Relaxed structures from a DFT study of ZnEt2 adsorbed on TiN(111), with a full layer of O in the places of the next N

They can include metastable forms and reference structures, such as a clean host or a free molecule. Learned potentials proposed many of the starting structures, and made any amorphous part.

A slab (C4H10N57O38Ti76Zn), relaxed in vdW-DF2 with the first 76 atoms held:
186
Lattice="13.3432 0 0 -6.6716 11.5556 0 0 0 33.8184" pbc="T T F"
O 1.756 0.203 5.124
O 7.023 0.811 5.124
O 12.289 1.419 5.124
O 4.214 2.027 5.124
O 9.48 2.636 5.124
O 1.405 3.243 5.124
O 6.671 3.852 5.124
O -1.405 4.46 5.124
O 3.862 5.069 5.124
O 9.13 5.676 5.124
O 1.054 6.285 5.124
O 6.321 6.893 5.124
O -1.756 7.5 5.124
O 3.511 8.109 5.124
O -4.564 8.717 5.124
O 0.702 9.326 5.124
O 5.97 9.933 5.124
O -2.107 10.542 5.124
O 3.16 11.15 5.124
Ti 3.511 0.406 6.098
Ti 8.778 1.014 6.098
Ti 0.702 1.622 6.098
Ti 5.97 2.23 6.098
Ti 11.236 2.838 6.098
Ti 3.16 3.446 6.098
Ti 8.427 4.055 6.098
Ti 0.351 4.663 6.098
Ti 5.618 5.271 6.098
Ti -2.457 5.879 6.098
Ti 2.809 6.487 6.098
Ti 8.076 7.096 6.098
Ti 0 7.703 6.098
Ti 5.267 8.312 6.098
Ti -2.809 8.92 6.098
Ti 2.458 9.529 6.098
Ti -5.618 10.136 6.098
Ti -0.352 10.745 6.098
Ti 4.916 11.353 6.098
N 0 0 7.348
N 5.268 0.609 7.348
N 10.534 1.216 7.348
N 2.458 1.824 7.348
N 7.725 2.433 7.348
N -0.352 3.041 7.348
N 4.916 3.649 7.348
N 10.183 4.257 7.348
N 2.107 4.866 7.348
N 7.373 5.473 7.348
N -0.702 6.082 7.348
N 4.564 6.69 7.348
N -3.511 7.299 7.348
N 1.756 7.906 7.348
N 7.023 8.515 7.348
N -1.054 9.123 7.348
N 4.214 9.73 7.348
N -3.862 10.339 7.348
N 1.405 10.947 7.348
Ti 1.756 0.203 8.597
Ti 7.023 0.811 8.597
Ti 12.289 1.419 8.597
Ti 4.214 2.027 8.597
Ti 9.48 2.636 8.597
Ti 1.405 3.243 8.597
Ti 6.671 3.852 8.597
Ti -1.405 4.46 8.597
Ti 3.862 5.069 8.597
Ti 9.13 5.676 8.597
Ti 1.054 6.285 8.597
Ti 6.321 6.893 8.597
Ti -1.756 7.5 8.597
Ti 3.511 8.109 8.597
Ti -4.564 8.717 8.597
Ti 0.702 9.326 8.597
Ti 5.97 9.933 8.597
Ti -2.107 10.542 8.597
Ti 3.16 11.15 8.597
N 3.511 0.406 9.845
N 8.778 1.014 9.846
N 0.701 1.622 9.844
N 5.969 2.23 9.845
N 11.235 2.838 9.845
N 3.16 3.447 9.844
N 8.427 4.055 9.846
N 0.35 4.664 9.844
N 5.617 5.271 9.845
N -2.459 5.879 9.845
N 2.809 6.487 9.845
N 8.076 7.095 9.846
N -0.001 7.704 9.846
N 5.267 8.313 9.845
N -2.81 8.921 9.846
N 2.457 9.528 9.846
N -5.619 10.136 9.845
N -0.352 10.745 9.845
N 4.915 11.353 9.845
Ti -0.002 0.001 11.081
Ti 5.266 0.608 11.081
Ti 10.533 1.217 11.084
Ti 2.456 1.828 11.08
Ti 7.722 2.436 11.081
Ti -0.354 3.043 11.078
Ti 4.914 3.65 11.079
Ti 10.183 4.258 11.084
Ti 2.106 4.866 11.081
Ti 7.371 5.475 11.082
Ti -0.705 6.084 11.083
Ti 4.563 6.694 11.081
Ti -3.513 7.3 11.081
Ti 1.755 7.906 11.082
Ti 7.022 8.514 11.082
Ti -1.055 9.125 11.083
Ti 4.211 9.734 11.08
Ti -3.867 10.342 11.083
Ti 1.401 10.949 11.08
N 1.757 0.199 12.346
N 7.023 0.808 12.349
N 12.288 1.417 12.346
N 4.214 2.026 12.347
N 9.479 2.634 12.349
N 1.406 3.243 12.343
N 6.672 3.85 12.349
N -1.405 4.458 12.349
N 3.863 5.067 12.348
N 1.055 6.285 12.348
N 6.321 6.891 12.349
N 3.512 8.107 12.349
N -4.565 8.716 12.35
N 0.702 9.325 12.35
N 5.969 9.932 12.349
N -2.106 10.54 12.349
N 3.161 11.148 12.349
N 9.13 5.675 12.35
N -1.756 7.499 12.35
Ti 3.515 0.397 13.627
Ti 8.787 1.007 13.633
Ti 0.708 1.613 13.608
Ti 5.976 2.224 13.633
Ti 11.251 2.83 13.629
Ti 3.165 3.436 13.635
Ti 8.436 4.045 13.638
Ti 0.354 4.65 13.614
Ti 5.625 5.262 13.631
Ti -2.45 5.872 13.639
Ti 2.812 6.476 13.64
Ti 8.083 7.087 13.636
Ti 0.005 7.693 13.639
Ti 5.272 8.301 13.633
Ti -2.804 8.912 13.632
Ti 2.464 9.521 13.629
Ti -5.611 10.128 13.637
Ti -0.346 10.739 13.644
Ti 4.923 11.343 13.642
O 5.267 0.607 14.559
O 10.536 1.213 14.561
O 2.457 1.83 14.559
O 7.724 2.431 14.56
O -0.347 3.035 14.566
O 4.913 3.646 14.56
O 10.183 4.254 14.56
O 2.11 4.861 14.559
O 7.374 5.47 14.559
O -0.701 6.081 14.559
O 4.563 6.687 14.559
O -3.511 7.295 14.561
O 1.756 7.902 14.56
O 7.023 8.513 14.559
O -1.051 9.122 14.561
O 4.214 9.73 14.559
O -3.864 10.339 14.561
O 1.403 10.945 14.559
O 6.67 11.552 14.558
H 1.143 0.295 16.893
H 3.587 1.136 16.921
H -1.677 4.238 16.876
H 0.77 5.072 16.899
Zn 0.946 2.682 17.728
C -1.227 4.735 17.738
H -1.516 5.792 17.687
H -3.259 11.131 17.716
C 3.123 0.632 17.771
C 1.587 0.783 17.765
C 0.309 4.583 17.762
H -1.688 4.316 18.636
H 1.145 0.323 18.654
H 3.566 1.045 18.681
H 0.734 5.042 18.66
